Relaxed surfaces of Ni2SnGe (Pmmn)

Miller indices refer to the conventional cell with roughly a = 3.7 Å, b = 5.0 Å, c = 6.5 Å. A slab's termination, or an adsorbate's site, needn't be the most stable one. Unless it was free, the lattice is the bulk crystal's, which may come from another functional.

A (012) slab (8 Ge, 16 Ni and 8 Sn atoms), relaxed in RPBE:
32
Lattice="3.8699 0 0 0 12.1437 0 0 0 25.0053" pbc="T T F"
Sn 2.902 3.127 7.852
Ni 0.967 1.361 8.304
Ge 2.902 0.004 8.376
Ni 2.902 7.448 8.368
Ge 0.967 8.873 8.351
Sn 0.967 5.706 8.601
Ni 0.967 11.138 9.18
Ni 2.902 9.551 9.662
Ni 0.967 3.394 9.789
Ge 0.967 1.16 10.738
Ni 2.902 11.731 10.892
Sn 2.902 7.17 10.971
Ge 2.902 3.891 11.142
Ni 0.967 5.379 11.411
Sn 0.967 9.88 11.494
Ni 2.902 1.718 12.225
Ni 0.967 7.581 12.78
Sn 2.902 11.562 13.511
Ni 2.902 3.919 13.594
Ge 0.967 5.407 13.863
Sn 0.967 2.129 14.034
Ni 0.967 9.711 14.114
Ge 2.902 8.138 14.268
Ni 2.902 5.904 15.217
Ni 0.967 11.891 15.344
Ni 2.902 10.303 15.825
Sn 2.902 3.592 16.404
Ni 0.967 1.85 16.638
Ge 0.967 9.294 16.629
Ge 2.902 0.425 16.654
Ni 2.902 7.937 16.701
Sn 0.967 6.171 17.154

A (012) slab with C added as an adsorbate (1 C, 16 Ge, 32 Ni and 16 Sn atoms), relaxed in RPBE with the first 32 atoms held:
65
Lattice="7.7399 0 0 0 12.1437 0 0 0 25.0053" pbc="T T F"
Sn 2.902 3.127 6.602
Sn 6.772 3.127 6.602
Ge 2.902 0.004 7.126
Ge 6.772 0.004 7.126
Ni 0.967 1.361 7.054
Ni 4.837 1.361 7.054
Ni 2.902 7.448 7.118
Ni 6.772 7.448 7.118
Ge 0.967 8.873 7.101
Ge 4.837 8.873 7.101
Sn 0.967 5.706 7.351
Sn 4.837 5.706 7.351
Ni 0.967 11.138 7.93
Ni 4.837 11.138 7.93
Ni 2.902 9.551 8.412
Ni 6.772 9.551 8.412
Ni 0.967 3.394 8.539
Ni 4.837 3.394 8.539
Ge 0.967 1.16 9.488
Ge 4.837 1.16 9.488
Ni 2.902 11.731 9.642
Ni 6.772 11.731 9.642
Sn 2.902 7.17 9.721
Sn 6.772 7.17 9.721
Ge 2.902 3.891 9.892
Ge 6.772 3.891 9.892
Ni 0.967 5.379 10.161
Ni 4.837 5.379 10.161
Sn 0.967 9.88 10.244
Sn 4.837 9.88 10.244
Ni 2.902 1.718 10.975
Ni 6.772 1.718 10.975
Ni 0.978 7.577 11.578
Ni 4.825 7.577 11.58
Ni 2.904 3.926 12.329
Sn 2.902 11.58 12.272
Sn 6.772 11.586 12.266
Ni 6.774 3.895 12.37
Ge 0.912 5.385 12.586
Ge 4.897 5.385 12.586
Sn 0.974 2.13 12.775
Sn 4.832 2.13 12.775
Ni 0.936 9.756 12.87
Ni 4.868 9.756 12.871
Ge 6.772 8.144 13.033
Ge 2.901 8.277 12.97
Ni 2.904 6.004 13.749
Ni 6.775 5.924 14.004
Ni 0.974 11.923 14.117
Ni 4.83 11.924 14.116
Ni 2.903 10.279 14.589
Ni 6.772 10.349 14.606
Sn 6.773 3.644 15.227
Sn 2.903 3.69 15.153
Ge 2.903 0.436 15.41
Ge 6.773 0.499 15.404
Ni 0.99 1.92 15.375
Ni 4.816 1.919 15.376
Ni 2.902 7.866 15.419
Ge 0.971 9.292 15.403
Ge 4.833 9.287 15.4
Ni 6.774 7.978 15.464
C 2.904 5.984 15.673
Sn 0.757 6.223 16.39
Sn 5.051 6.224 16.392

A (012) slab with C added as an adsorbate (1 C, 16 Ge, 32 Ni and 16 Sn atoms), relaxed in RPBE with the first 32 atoms held:
65
Lattice="7.7399 0 0 0 12.1437 0 0 0 25.0053" pbc="T T F"
Sn 2.902 3.127 6.602
Sn 6.772 3.127 6.602
Ge 2.902 0.004 7.126
Ge 6.772 0.004 7.126
Ni 0.967 1.361 7.054
Ni 4.837 1.361 7.054
Ni 2.902 7.448 7.118
Ni 6.772 7.448 7.118
Ge 0.967 8.873 7.101
Ge 4.837 8.873 7.101
Sn 0.967 5.706 7.351
Sn 4.837 5.706 7.351
Ni 0.967 11.138 7.93
Ni 4.837 11.138 7.93
Ni 2.902 9.551 8.412
Ni 6.772 9.551 8.412
Ni 0.967 3.394 8.539
Ni 4.837 3.394 8.539
Ge 0.967 1.16 9.488
Ge 4.837 1.16 9.488
Ni 2.902 11.731 9.642
Ni 6.772 11.731 9.642
Sn 2.902 7.17 9.721
Sn 6.772 7.17 9.721
Ge 2.902 3.891 9.892
Ge 6.772 3.891 9.892
Ni 0.967 5.379 10.161
Ni 4.837 5.379 10.161
Sn 0.967 9.88 10.244
Sn 4.837 9.88 10.244
Ni 2.902 1.718 10.975
Ni 6.772 1.718 10.975
Ni 0.967 7.573 11.532
Ni 4.837 7.588 11.507
Ni 2.914 3.914 12.336
Ni 6.76 3.914 12.336
Sn 2.958 11.578 12.282
Sn 6.717 11.578 12.282
Ge 0.967 5.398 12.594
Ge 4.837 5.422 12.599
Sn 0.967 2.144 12.774
Sn 4.837 2.105 12.8
Ni 0.967 9.677 12.874
Ni 4.837 9.701 12.893
Ge 2.919 8.123 13.023
Ge 6.756 8.123 13.023
Ni 2.909 5.892 13.951
Ni 6.765 5.892 13.951
Ni 0.967 11.918 14.06
Ni 4.837 11.816 14.232
Ni 2.813 10.285 14.605
Ni 6.862 10.285 14.605
C 0.967 10.093 14.744
Sn 2.887 3.603 15.147
Sn 6.788 3.603 15.147
Ge 2.905 0.464 15.437
Ge 6.77 0.464 15.437
Ni 0.967 1.866 15.389
Ni 4.837 1.881 15.393
Ni 2.969 7.932 15.449
Ni 6.706 7.932 15.449
Ge 4.837 9.39 15.428
Sn 0.967 6.254 15.791
Sn 4.837 6.165 15.902
Ge 0.967 9.186 16.546

A (012) slab (16 Ge, 32 Ni and 16 Sn atoms), relaxed in RPBE with the first 32 atoms held:
64
Lattice="7.7399 0 0 0 12.1437 0 0 0 25.0053" pbc="T T F"
Sn 2.902 3.127 6.602
Sn 6.772 3.127 6.602
Ge 2.902 0.004 7.126
Ge 6.772 0.004 7.126
Ni 0.967 1.361 7.054
Ni 4.837 1.361 7.054
Ni 2.902 7.448 7.118
Ni 6.772 7.448 7.118
Ge 0.967 8.873 7.101
Ge 4.837 8.873 7.101
Sn 0.967 5.706 7.351
Sn 4.837 5.706 7.351
Ni 0.967 11.138 7.93
Ni 4.837 11.138 7.93
Ni 2.902 9.551 8.412
Ni 6.772 9.551 8.412
Ni 0.967 3.394 8.539
Ni 4.837 3.394 8.539
Ge 0.967 1.16 9.488
Ge 4.837 1.16 9.488
Ni 2.902 11.731 9.642
Ni 6.772 11.731 9.642
Sn 2.902 7.17 9.721
Sn 6.772 7.17 9.721
Ge 2.902 3.891 9.892
Ge 6.772 3.891 9.892
Ni 0.967 5.379 10.161
Ni 4.837 5.379 10.161
Sn 0.967 9.88 10.244
Sn 4.837 9.88 10.244
Ni 2.902 1.718 10.975
Ni 6.772 1.718 10.975
Ni 0.967 7.578 11.527
Ni 4.837 7.581 11.524
Ni 2.904 3.917 12.343
Ni 6.771 3.917 12.343
Sn 2.902 11.563 12.264
Sn 6.773 11.563 12.264
Ge 0.967 5.411 12.614
Ge 4.837 5.419 12.618
Sn 0.967 2.116 12.781
Sn 4.837 2.116 12.781
Ni 0.967 9.705 12.865
Ni 4.837 9.706 12.866
Ge 2.904 8.131 13.014
Ge 6.771 8.131 13.014
Ni 2.898 5.894 13.974
Ni 6.777 5.894 13.974
Ni 0.967 11.882 14.095
Ni 4.837 11.884 14.093
Ni 2.903 10.299 14.572
Ni 6.771 10.299 14.572
Sn 2.901 3.577 15.146
Sn 6.773 3.577 15.146
Ge 2.903 0.417 15.412
Ge 6.772 0.417 15.412
Ni 0.967 1.841 15.389
Ni 4.837 1.844 15.386
Ni 2.908 7.936 15.448
Ni 6.767 7.936 15.448
Ge 0.967 9.289 15.376
Ge 4.837 9.296 15.388
Sn 0.967 6.188 15.915
Sn 4.837 6.175 15.9

A (012) slab with CH3 added as an adsorbate (1 C, 16 Ge, 3 H, 32 Ni and 16 Sn atoms), relaxed in RPBE with the first 32 atoms held:
68
Lattice="7.7399 0 0 0 12.1437 0 0 0 25.0053" pbc="T T F"
Sn 2.902 3.127 6.602
Sn 6.772 3.127 6.602
Ge 2.902 0.004 7.126
Ge 6.772 0.004 7.126
Ni 0.967 1.361 7.054
Ni 4.837 1.361 7.054
Ni 2.902 7.448 7.118
Ni 6.772 7.448 7.118
Ge 0.967 8.873 7.101
Ge 4.837 8.873 7.101
Sn 0.967 5.706 7.351
Sn 4.837 5.706 7.351
Ni 0.967 11.138 7.93
Ni 4.837 11.138 7.93
Ni 2.902 9.551 8.412
Ni 6.772 9.551 8.412
Ni 0.967 3.394 8.539
Ni 4.837 3.394 8.539
Ge 0.967 1.16 9.488
Ge 4.837 1.16 9.488
Ni 2.902 11.731 9.642
Ni 6.772 11.731 9.642
Sn 2.902 7.17 9.721
Sn 6.772 7.17 9.721
Ge 2.902 3.891 9.892
Ge 6.772 3.891 9.892
Ni 0.967 5.379 10.161
Ni 4.837 5.379 10.161
Sn 0.967 9.88 10.244
Sn 4.837 9.88 10.244
Ni 2.902 1.718 10.975
Ni 6.772 1.718 10.975
Ni 4.837 7.595 11.491
Ni 0.967 7.557 11.56
Ni 2.934 3.921 12.346
Ni 6.741 3.921 12.347
Sn 2.9 11.559 12.259
Sn 6.774 11.559 12.259
Ge 0.968 5.361 12.57
Ge 4.837 5.477 12.656
Sn 0.967 2.128 12.776
Sn 4.837 2.098 12.782
Ni 0.967 9.678 12.884
Ni 4.837 9.707 12.853
Ge 2.925 8.111 12.998
Ge 6.75 8.11 12.998
Ni 2.855 5.87 14.026
Ni 6.82 5.87 14.026
Ni 0.967 11.895 14.075
Ni 4.837 11.869 14.099
Ni 2.882 10.31 14.57
Ni 6.793 10.31 14.57
Sn 2.914 3.546 15.126
Sn 6.76 3.546 15.126
Ge 4.837 9.332 15.336
Ge 2.899 0.415 15.418
Ge 6.775 0.415 15.419
Ni 0.967 1.836 15.391
Ni 4.837 1.824 15.389
Ni 2.926 7.962 15.43
Ni 6.749 7.962 15.43
Ge 0.968 9.3 15.422
Sn 4.837 6.194 15.878
Sn 0.968 6.253 15.852
C 0.967 5.702 18.001
H 0.062 5.129 18.228
H 1.86 5.107 18.223
H 0.98 6.632 18.581

A (012) slab with CH3 added as an adsorbate (1 C, 16 Ge, 3 H, 32 Ni and 16 Sn atoms), relaxed in RPBE with the first 32 atoms held:
68
Lattice="7.7399 0 0 0 12.1437 0 0 0 25.0053" pbc="T T F"
Sn 2.902 3.127 6.602
Sn 6.772 3.127 6.602
Ge 2.902 0.004 7.126
Ge 6.772 0.004 7.126
Ni 0.967 1.361 7.054
Ni 4.837 1.361 7.054
Ni 2.902 7.448 7.118
Ni 6.772 7.448 7.118
Ge 0.967 8.873 7.101
Ge 4.837 8.873 7.101
Sn 0.967 5.706 7.351
Sn 4.837 5.706 7.351
Ni 0.967 11.138 7.93
Ni 4.837 11.138 7.93
Ni 2.902 9.551 8.412
Ni 6.772 9.551 8.412
Ni 0.967 3.394 8.539
Ni 4.837 3.394 8.539
Ge 0.967 1.16 9.488
Ge 4.837 1.16 9.488
Ni 2.902 11.731 9.642
Ni 6.772 11.731 9.642
Sn 2.902 7.17 9.721
Sn 6.772 7.17 9.721
Ge 2.902 3.891 9.892
Ge 6.772 3.891 9.892
Ni 0.967 5.379 10.161
Ni 4.837 5.379 10.161
Sn 0.967 9.88 10.244
Sn 4.837 9.88 10.244
Ni 2.902 1.718 10.975
Ni 6.772 1.718 10.975
Ni 0.967 7.581 11.53
Ni 4.838 7.581 11.53
Ni 2.902 3.908 12.348
Ni 6.772 3.936 12.322
Sn 2.902 11.572 12.269
Sn 6.772 11.585 12.3
Ge 0.978 5.417 12.614
Ge 4.827 5.417 12.614
Sn 0.958 2.113 12.768
Sn 4.846 2.113 12.768
Ni 0.963 9.722 12.854
Ni 4.842 9.722 12.854
Ge 2.902 8.133 13.016
Ge 6.772 8.153 13.012
Ni 6.772 5.917 13.945
Ni 2.902 5.882 13.985
Ni 1.006 11.873 14.171
Ni 4.799 11.873 14.171
Ni 2.902 10.278 14.533
Ni 6.772 10.292 14.568
Sn 2.902 3.541 15.129
Sn 6.772 3.605 15.12
Ni 0.939 1.868 15.342
Ni 4.866 1.868 15.342
Ge 6.772 0.414 15.417
Ni 2.902 7.928 15.446
Ni 6.772 7.939 15.448
Ge 0.972 9.298 15.377
Ge 4.833 9.298 15.377
Ge 2.902 0.337 15.694
Sn 0.959 6.179 15.902
Sn 4.846 6.179 15.902
C 2.902 0.052 17.7
H 2.006 11.629 17.983
H 3.799 11.629 17.983
H 2.902 1.018 18.22

A (111) slab with C added as an adsorbate (1 C, 8 Ge, 16 Ni and 8 Sn atoms), relaxed in RPBE with the first 16 atoms held:
33
Lattice="6.4043 0 0 2.3385 7.268 0 0 0 25.3153" pbc="T T F"
Sn 6.678 4.927 6.878
Ge 5.693 1.111 7.139
Ni 4.628 3.194 7.15
Sn 3.433 5.45 7.16
Ni 3.579 0.173 7.282
Ge 2.491 2.328 7.445
Ni 1.277 0.432 8.221
Ni 6.795 2.814 8.488
Ni 7.804 6.543 8.75
Ge 5.627 7.054 9.659
Sn 4.552 3.488 9.753
Ni 2.317 2.036 9.941
Ni 3.49 5.907 10.076
Ge 6.515 0.937 10.31
Sn 7.693 4.475 10.277
Ni 4.35 1.295 11.304
Ni 5.497 5.343 11.487
Ge 3.396 5.778 12.537
Sn 2.17 2.218 12.556
Ni 6.36 0.76 12.727
Ni 7.54 4.642 12.868
Sn 5.3 3.202 13.085
Ge 6.516 6.881 13.065
Ni 1.987 0.249 14.197
Ni 3.079 3.878 14.323
Ni 2.199 6.199 14.57
Ge 7.323 4.383 15.372
Ni 6.371 6.677 15.443
Sn 6.052 1.191 15.575
Ni 5.188 3.55 15.732
C 2.427 0.16 16.032
Ge 4.046 5.596 16.076
Sn 2.95 2.258 16.561

A (111) slab with C added as an adsorbate (1 C, 8 Ge, 16 Ni and 8 Sn atoms), relaxed in RPBE with the first 16 atoms held:
33
Lattice="6.4043 0 0 2.3385 7.268 0 0 0 25.3153" pbc="T T F"
Sn 6.678 4.927 6.878
Ge 5.693 1.111 7.139
Ni 4.628 3.194 7.15
Sn 3.433 5.45 7.16
Ni 3.579 0.173 7.282
Ge 2.491 2.328 7.445
Ni 1.277 0.432 8.221
Ni 6.795 2.814 8.488
Ni 7.804 6.543 8.75
Ge 5.627 7.054 9.659
Sn 4.552 3.488 9.753
Ni 2.317 2.036 9.941
Ni 3.49 5.907 10.076
Ge 6.515 0.937 10.31
Sn 7.693 4.475 10.277
Ni 4.35 1.295 11.304
Ni 5.516 5.401 11.501
Sn 2.177 2.183 12.546
Ge 3.344 5.772 12.484
Ni 6.371 0.771 12.72
Ni 7.514 4.643 12.907
Sn 5.356 3.188 13.017
Ge 6.552 6.896 13.161
Ni 2.049 0.127 14.092
Ni 3.148 3.94 14.138
Ni 2.131 6.281 14.556
Ni 6.205 6.316 15.512
Sn 6.448 1.296 15.56
Ni 5.216 3.551 15.655
Ge 7.55 4.374 15.686
Ge 3.995 5.688 16.004
C 3.111 3.853 16.074
Sn 3.26 1.57 16.168

A (111) slab with C added as an adsorbate (1 C, 8 Ge, 16 Ni and 8 Sn atoms), relaxed in RPBE with the first 16 atoms held:
33
Lattice="6.4043 0 0 2.3385 7.268 0 0 0 25.3153" pbc="T T F"
Sn 6.678 4.927 6.878
Ge 5.693 1.111 7.139
Ni 4.628 3.194 7.15
Sn 3.433 5.45 7.16
Ni 3.579 0.173 7.282
Ge 2.491 2.328 7.445
Ni 1.277 0.432 8.221
Ni 6.795 2.814 8.488
Ni 7.804 6.543 8.75
Ge 5.627 7.054 9.659
Sn 4.552 3.488 9.753
Ni 2.317 2.036 9.941
Ni 3.49 5.907 10.076
Ge 6.515 0.937 10.31
Sn 7.693 4.475 10.277
Ni 4.35 1.295 11.304
Ni 5.496 5.394 11.529
Sn 2.174 2.189 12.543
Ge 3.333 5.747 12.498
Ni 6.368 0.765 12.74
Ni 7.523 4.638 12.851
Sn 5.306 3.178 13.088
Ge 6.554 6.909 13.166
Ni 2.044 0.118 14.077
Ni 3.083 3.924 14.261
Ni 2.12 6.248 14.568
Ge 7.33 4.297 15.288
Sn 6.24 1.185 15.715
Ni 6.293 6.733 15.652
Ni 5.116 3.468 15.772
Ge 4.025 5.655 15.83
Sn 2.979 1.874 15.913
C 5.841 5.101 16.41

A (111) slab (8 Ge, 16 Ni and 8 Sn atoms), relaxed in RPBE with the first 16 atoms held:
32
Lattice="6.4043 0 0 2.3385 7.268 0 0 0 25.3153" pbc="T T F"
Sn 6.678 4.927 6.878
Ge 5.693 1.111 7.139
Ni 4.628 3.194 7.15
Sn 3.433 5.45 7.16
Ni 3.579 0.173 7.282
Ge 2.491 2.328 7.445
Ni 1.277 0.432 8.221
Ni 6.795 2.814 8.488
Ni 7.804 6.543 8.75
Ge 5.627 7.054 9.659
Sn 4.552 3.488 9.753
Ni 2.317 2.036 9.941
Ni 3.49 5.907 10.076
Ge 6.515 0.937 10.31
Sn 7.693 4.475 10.277
Ni 4.35 1.295 11.304
Ni 5.508 5.386 11.512
Sn 2.163 2.196 12.54
Ge 3.341 5.735 12.503
Ni 6.367 0.766 12.74
Ni 7.539 4.638 12.869
Sn 5.3 3.191 13.06
Ge 6.567 6.894 13.154
Ni 2.048 0.126 14.066
Ni 3.055 3.859 14.33
Ni 2.178 6.234 14.597
Ge 7.345 4.35 15.361
Ni 6.286 6.526 15.533
Sn 6.397 1.213 15.658
Ni 5.216 3.466 15.666
Ge 4.179 5.559 15.671
Sn 3.153 1.753 15.943

A (111) slab with CH3 added as an adsorbate (1 C, 8 Ge, 3 H, 16 Ni and 8 Sn atoms), relaxed in RPBE with the first 16 atoms held:
36
Lattice="6.4043 0 0 2.3385 7.268 0 0 0 25.3153" pbc="T T F"
Sn 6.678 4.927 6.878
Ge 5.693 1.111 7.139
Ni 4.628 3.194 7.15
Sn 3.433 5.45 7.16
Ni 3.579 0.173 7.282
Ge 2.491 2.328 7.445
Ni 1.277 0.432 8.221
Ni 6.795 2.814 8.488
Ni 7.804 6.543 8.75
Ge 5.627 7.054 9.659
Sn 4.552 3.488 9.753
Ni 2.317 2.036 9.941
Ni 3.49 5.907 10.076
Ge 6.515 0.937 10.31
Sn 7.693 4.475 10.277
Ni 4.35 1.295 11.304
Ni 5.507 5.391 11.51
Ge 3.343 5.765 12.496
Sn 2.191 2.188 12.596
Ni 6.379 0.78 12.716
Ni 7.538 4.626 12.88
Sn 5.301 3.196 13.01
Ge 6.552 6.902 13.137
Ni 2.022 0.119 14.169
Ni 3.103 3.907 14.374
Ni 2.165 6.257 14.546
Ge 7.431 4.348 15.397
Sn 6.402 1.282 15.521
Ni 6.207 6.373 15.454
Ni 5.278 3.558 15.588
Sn 3.269 1.724 15.934
Ge 4.035 5.584 15.979
C 3.578 5.768 17.939
H 2.616 5.283 18.145
H 3.518 6.831 18.208
H 4.368 5.29 18.532

A (111) slab with CH3 added as an adsorbate (1 C, 8 Ge, 3 H, 16 Ni and 8 Sn atoms), relaxed in RPBE with the first 16 atoms held:
36
Lattice="6.4043 0 0 2.3385 7.268 0 0 0 25.3153" pbc="T T F"
Sn 6.678 4.927 6.878
Ge 5.693 1.111 7.139
Ni 4.628 3.194 7.15
Sn 3.433 5.45 7.16
Ni 3.579 0.173 7.282
Ge 2.491 2.328 7.445
Ni 1.277 0.432 8.221
Ni 6.795 2.814 8.488
Ni 7.804 6.543 8.75
Ge 5.627 7.054 9.659
Sn 4.552 3.488 9.753
Ni 2.317 2.036 9.941
Ni 3.49 5.907 10.076
Ge 6.515 0.937 10.31
Sn 7.693 4.475 10.277
Ni 4.35 1.295 11.304
Ni 5.517 5.378 11.477
Sn 2.148 2.206 12.528
Ge 3.409 5.815 12.543
Ni 6.338 0.78 12.756
Ni 7.556 4.665 12.857
Sn 5.304 3.229 13.044
Ge 6.481 6.898 13.145
Ni 2.01 0.301 14.286
Ni 3.056 3.844 14.367
Ni 2.185 6.228 14.569
Ge 7.364 4.373 15.35
Ni 6.307 6.572 15.53
Sn 6.224 1.226 15.574
Ni 5.24 3.545 15.649
Ge 4.177 5.605 15.69
Sn 3.147 1.857 16.083
C 2.779 1.94 18.272
H 2.114 2.784 18.49
H 2.319 0.998 18.594
H 3.739 2.081 18.782
